Relaxed structures: Li4BaSe2I2

The amount of Cl in Li4BaSe2I2 was varied, by putting it in place of one Se atom in cells of 36 and 18 atoms. In each cell the atoms and the lattice relaxed.

Cl substituting for Se in Li4BaSe2I2 (P4/mmm), 12.5% Cl, spin-polarized, relaxed in PBE (GPAW):
{"group": "I4mm", "cell": {"a": 9.638, "c": 23.606}, "sites": [["Ba", "2a", 0, 0, 0.509], ["Ba", "2a", 0, 0, 0.9991], ["Ba", "4b", 0, 0.5, 0.002], ["Cl", "2a", 0, 0, 0.3591], ["I", "8c", 0.2426, 0.2426, 0.2536], ["I", "8c", 0.2475, 0.2475, 0.4872], ["Li", "8d", 0, 0.2485, 0.1679], ["Li", "8d", 0, 0.2502, 0.8373], ["Li", "8d", 0, 0.2528, 0.6719], ["Li", "8d", 0, 0.2588, 0.3275], ["Se", "2a", 0, 0, 0.1354], ["Se", "2a", 0, 0, 0.6427], ["Se", "2a", 0, 0, 0.8626], ["Se", "4b", 0, 0.5, 0.1387], ["Se", "4b", 0, 0.5, 0.3647]]}
